Crystal record: CaLaSi2 (Amm2)

The starting structure is a guess, made by putting other elements into a known structure and scaling its cell.

How was it computed?
Our DFT code relaxed the cell in r2SCAN, with our DFT code's soft PAW datasets, plane waves to 500 eV, Gaussian smearing of 0.1 eV. A copy was also relaxed with the hybrid HSE06 (our DFT code).

Computing times, on virtual CPUs of a shared AMD EPYC server
Method | k-points | One run
r2SCAN (our DFT code) | 9×9×9 | 67 s on 1 CPU
SCAN (VASP) | 9×9×9 | not given
TM (VASP) | 9×9×9 | not given
HSE06 (our DFT code) | 7×7×7 | 75 s on 2 CPUs
HSE12 (our DFT code) | 7×7×7 | 1.7 min on 2 CPUs
One run is the wall time to compute the 4-atom cell from scratch, at fixed geometry with those k-points, plus any analysis of its bands, orbitals and charges, which differs between methods.

The plasma energy is the unscreened one, from the bands' slopes on the Fermi surface, which was sampled on a fine grid of its own, and not on the k-mesh. It is not the plasmon's energy, which is shifted by transitions between bands. Among metals that have been measured, Drude fits to optical data mostly come within 10% of such values for simple and noble metals. They are up to about 40% lower for transition metals and their compounds, and lower still for strongly correlated ones. The mean over directions is a root mean square. The resistivity is only the part that phonons cause in a perfect, ordered crystal, by the Boltzmann equation with harmonic phonons and no thermal expansion. In tests, half of 74 compounds measured 1.1 to 2 times r2SCAN's value, or 1.2 to 2.1 times PBEsol's, in part from their defects. A quarter measured more, carbides often several times as much, and a few about a third less than was computed. The mean over directions is the inverse of the mean conductivity, and is near a polycrystal's value. HSE06 tends to make a metal's bands too wide and its moments too large, so a GGA is often nearer to measurement.

Where are the atoms?
data_CaLaSi2
_symmetry_space_group_name_H-M 'Amm2'
_symmetry_Int_Tables_number 38
_cell_length_a 3.942
_cell_length_b 4.554
_cell_length_c 11.014
_cell_angle_alpha 90
_cell_angle_beta 90
_cell_angle_gamma 90
loop_
_atom_site_label
_atom_site_fract_x
_atom_site_fract_y
_atom_site_fract_z
Si1 0 0 0.2965
Si2 0.5 0 0.4333
Ca1 0 0 0.0014
La1 0.5 0 0.7218

What does the calculation predict?
Method | Formation energy (eV/atom) | Volume per atom (Å³) | Resistivity from phonons at 300 K (mean over directions), in μΩ cm | Drude plasma energy (mean over directions), in eV
r2SCAN | −0.700 | 24.72 | 59.9 | 2.84
HSE06 | −0.681 | 24.58 | n/a | n/a

It has no band gap in r2SCAN. It has none in HSE06 or HSE12 either.

What is known of its stability?
At 0 K, r2SCAN finds no imaginary vibration in a supercell of 108 atoms.